Relaxed structures: P-3m1 AgScSe2(10-12) on C2/c Al2Ge2O7(100)

2 cells of AgScSe2(10-12) on 1 of Al2Ge2O7(100), with [1-210] along [010]; the film is strained by +3.0% and −0.6% in the plane and −1.5% along its normal. The learned potential PET-MAD placed the film on the substrate, for up to three pairs of terminations. DFT then relaxed up to 6 Å on each side of the interface, with the rest of the substrate held and the rest of the film rigid, and the same atoms of each slab alone.

The interface (20 Ag, 24 Al, 24 Ge, 84 O, 20 Sc and 40 Se atoms), relaxed in r2SCAN+rVV10:
212
Lattice="7.7249 0 0 0 9.7034 0 0 0 57.6" pbc="T T F"
O 3.325 2.94 6.997
O 4.401 7.789 6.998
O 5.543 0.933 7.078
O 2.178 5.785 7.081
Ge 2.691 4.302 7.813
Ge 5.03 9.153 7.811
Al 4.298 1.856 7.89
Al 3.426 6.707 7.893
O 3.518 0.296 8.484
O 4.203 5.147 8.487
O 1.554 3.769 9.038
O 6.169 8.629 9.038
O 4.473 2.219 9.669
O 3.253 7.072 9.67
Al 3.287 0.669 10.241
Al 4.438 5.521 10.243
O 7.193 1.774 10.419
O 0.532 6.625 10.416
O 5.97 4.431 10.463
O 1.756 9.282 10.462
Ge 1.964 3.609 10.731
Ge 5.761 8.462 10.732
Ge 5.795 2.696 10.754
Ge 1.93 7.547 10.754
O 2.126 1.864 11.002
O 5.6 6.717 10.999
Al 0.595 0.73 11.241
O 3.289 4.601 11.169
Al 7.132 5.582 11.242
O 4.436 9.453 11.17
O 0.609 4.174 11.709
O 7.117 9.025 11.71
O 5.168 2.525 12.373
O 2.555 7.378 12.373
O 0.629 0.855 13.053
O 7.096 5.707 13.053
Al 0.591 4.33 13.531
Al 7.134 9.182 13.531
O 3.336 0.558 13.775
O 2.106 3.191 13.77
O 4.389 5.409 13.775
O 5.619 8.042 13.77
Ge 5.785 2.362 13.999
Ge 1.94 7.213 13.999
Ge 1.922 1.458 14.098
Ge 5.803 6.31 14.098
O 5.969 0.629 14.326
O 7.198 3.262 14.322
O 1.756 5.481 14.326
O 0.527 8.114 14.322
Al 3.271 4.342 14.565
Al 4.454 9.193 14.565
O 4.492 2.965 15.043
O 3.233 7.816 15.043
O 1.285 1.291 15.713
O 6.44 6.142 15.713
O 3.233 4.468 16.383
O 4.492 9.32 16.383
Al 4.454 3.091 16.861
Al 3.271 7.943 16.861
O 5.969 1.952 17.1
O 0.527 4.171 17.104
O 1.756 6.804 17.1
O 7.198 9.022 17.104
Ge 1.922 1.123 17.329
Ge 5.803 5.975 17.329
Ge 5.785 0.219 17.427
Ge 1.94 5.071 17.427
O 3.336 2.024 17.651
O 5.619 4.242 17.656
O 4.389 6.875 17.651
O 2.106 9.094 17.656
Al 7.134 3.103 17.895
Al 0.591 7.955 17.895
O 0.629 1.726 18.373
O 7.096 6.578 18.373
O 5.147 0.052 19.043
O 2.578 4.904 19.043
O 7.096 3.229 19.712
O 0.629 8.081 19.712
Al 0.591 1.853 20.191
Al 7.134 6.704 20.191
O 2.106 0.713 20.429
O 4.389 2.932 20.434
O 5.619 5.565 20.429
O 3.336 7.783 20.434
Ge 1.94 4.736 20.658
Ge 5.785 9.588 20.658
Ge 5.803 3.832 20.757
Ge 1.922 8.684 20.757
O 7.198 0.785 20.981
O 1.756 3.004 20.986
O 0.527 5.636 20.981
O 5.969 7.855 20.986
Al 3.271 1.864 21.225
Al 4.454 6.716 21.225
O 4.477 0.459 21.693
O 3.222 5.338 21.72
O 6.491 3.7 22.343
O 1.281 8.531 22.373
O 3.272 2.019 23.036
O 4.468 6.878 23.078
Al 4.433 0.588 23.503
Al 3.245 5.492 23.538
O 0.651 1.655 23.643
O 7.139 6.385 23.667
O 5.936 9.138 23.812
Ge 5.807 3.541 23.925
O 1.78 4.323 23.913
Ge 1.898 8.361 23.994
O 5.634 1.785 24.137
Ge 2.004 2.581 24.122
Ge 5.816 7.376 24.121
O 4.417 4.444 24.289
O 2.074 6.641 24.309
O 3.293 9.282 24.349
Al 7.128 0.704 24.391
Al 0.544 5.472 24.663
O 0.556 8.961 25.004
O 7.128 3.901 25.063
O 2.737 2.322 25.715
O 5.476 7.127 25.849
O 7.196 1.232 26.154
O 0.407 6.031 26.326
Al 6.979 2.947 26.606
Al 0.392 9.531 26.687
Ge 6.792 6.849 27.016
Ge 2.19 2.041 27.349
O 5.516 3.474 27.332
O 1.845 0.316 27.459
O 0.797 3.197 27.5
O 7.186 8.451 27.621
Sc 4.917 3.961 29.032
Se 2.876 5.928 28.959
Se 6.646 5.917 29.163
Ag 2.641 8.614 29.22
Sc 0.963 4.131 29.384
Se 3 2.188 29.54
Ag 6.634 9.347 29.699
Se 6.791 2.218 29.993
Se 4.723 8.552 31.338
Se 0.933 8.527 31.371
Sc 2.868 6.582 31.599
Sc 6.671 6.736 31.784
Ag 0.965 1.948 31.85
Ag 4.893 2.058 31.914
Se 0.911 4.792 32.021
Se 4.8 4.792 32.028
Se 2.882 1.333 33.639
Se 6.742 1.272 33.763
Ag 2.869 4.278 34.018
Ag 6.731 4.278 34.018
Sc 0.936 9.125 34.014
Sc 4.799 9.125 34.014
Se 2.869 7.24 34.349
Se 6.731 7.24 34.349
Se 0.936 3.78 35.996
Se 4.798 3.78 35.996
Sc 2.868 1.898 36.332
Sc 6.73 1.898 36.332
Ag 0.938 6.754 36.336
Ag 4.8 6.754 36.336
Se 0.938 0.013 36.667
Se 4.8 0.013 36.667
Se 2.867 6.256 38.314
Se 6.729 6.256 38.314
Sc 0.936 4.374 38.65
Sc 4.799 4.374 38.65
Ag 2.869 9.23 38.654
Ag 6.731 9.23 38.654
Se 2.869 2.489 38.985
Se 6.731 2.489 38.985
Se 0.936 8.732 40.632
Se 4.798 8.732 40.632
Ag 0.938 2.003 40.972
Ag 4.8 2.003 40.972
Sc 2.868 6.85 40.968
Sc 6.73 6.85 40.968
Se 0.938 4.965 41.303
Se 4.8 4.965 41.303
Se 2.867 1.505 42.95
Se 6.729 1.505 42.95
Ag 2.869 4.479 43.29
Ag 6.731 4.479 43.29
Sc 0.936 9.326 43.286
Sc 4.799 9.326 43.286
Se 2.869 7.441 43.621
Se 6.731 7.441 43.621
Se 0.936 3.981 45.268
Se 4.798 3.981 45.268
Sc 2.868 2.099 45.604
Sc 6.73 2.099 45.604
Ag 0.938 6.955 45.608
Ag 4.8 6.955 45.608
Se 0.938 0.214 45.939
Se 4.8 0.214 45.939
Se 2.867 6.482 47.531
Se 6.73 6.482 47.531
Sc 0.937 4.604 47.986
Sc 4.8 4.604 47.986
Ag 2.865 9.303 48.001
Ag 6.728 9.303 48.001
Se 2.869 2.726 48.224
Se 6.731 2.726 48.224
Ag 0.937 1.456 49.5
Ag 4.799 1.456 49.5
Sc 2.866 6.917 50.109
Sc 6.729 6.917 50.109
Se 0.935 8.769 50.264
Se 4.797 8.769 50.264
Se 0.937 5.161 50.561
Se 4.8 5.161 50.561

The strained slab of P-3m1 AgScSe2(10-12) alone (20 Ag, 20 Sc and 40 Se atoms), relaxed in r2SCAN+rVV10:
80
Lattice="7.7249 0 0 0 9.7034 0 0 0 34.56" pbc="T T F"
Se 2.765 6.198 6.546
Se 6.629 6.198 6.546
Se 2.766 2.589 6.802
Se 6.628 2.588 6.805
Sc 0.835 4.445 6.984
Sc 4.697 4.445 6.984
Ag 6.625 0.223 7.647
Ag 2.761 0.23 7.655
Se 0.832 8.596 8.868
Se 4.695 8.597 8.867
Ag 0.829 2.048 9.029
Ag 4.696 2.047 9.029
Sc 2.765 6.737 9.125
Sc 6.627 6.737 9.125
Se 0.834 4.852 9.57
Se 4.696 4.852 9.57
Se 2.763 1.443 11.12
Se 6.626 1.443 11.12
Ag 2.764 4.405 11.492
Ag 6.627 4.405 11.492
Sc 0.832 9.252 11.489
Sc 4.694 9.252 11.489
Se 2.764 7.367 11.823
Se 6.627 7.367 11.823
Se 0.831 3.907 13.47
Se 4.694 3.907 13.47
Sc 2.763 2.025 13.806
Sc 6.626 2.025 13.806
Ag 0.833 6.881 13.81
Ag 4.696 6.881 13.81
Se 0.833 0.14 14.141
Se 4.696 0.14 14.141
Se 2.762 6.383 15.788
Se 6.625 6.383 15.788
Sc 0.832 4.501 16.125
Sc 4.694 4.501 16.125
Ag 2.764 9.357 16.128
Ag 6.627 9.357 16.128
Se 2.764 2.616 16.459
Se 6.627 2.616 16.459
Se 0.831 8.859 18.107
Se 4.694 8.859 18.107
Ag 0.833 2.13 18.446
Ag 4.696 2.13 18.446
Sc 2.763 6.977 18.443
Sc 6.626 6.977 18.443
Se 0.833 5.092 18.777
Se 4.696 5.092 18.777
Se 2.762 1.632 20.424
Se 6.625 1.632 20.424
Ag 2.764 4.606 20.764
Ag 6.627 4.606 20.764
Sc 0.832 9.453 20.761
Sc 4.694 9.453 20.761
Se 2.764 7.568 21.095
Se 6.627 7.568 21.095
Se 0.831 4.108 22.742
Se 4.694 4.108 22.742
Sc 2.763 2.226 23.079
Sc 6.626 2.226 23.079
Ag 0.833 7.082 23.082
Ag 4.696 7.082 23.082
Se 0.833 0.341 23.413
Se 4.696 0.341 23.413
Se 2.763 6.609 25.005
Se 6.625 6.609 25.005
Sc 0.833 4.731 25.461
Sc 4.695 4.731 25.461
Ag 2.761 9.43 25.475
Ag 6.623 9.43 25.475
Se 2.764 2.853 25.698
Se 6.627 2.853 25.698
Ag 0.832 1.583 26.974
Ag 4.695 1.583 26.974
Sc 2.762 7.044 27.584
Sc 6.625 7.044 27.584
Se 0.831 8.896 27.738
Se 4.693 8.896 27.738
Se 0.833 5.288 28.035
Se 4.695 5.288 28.035
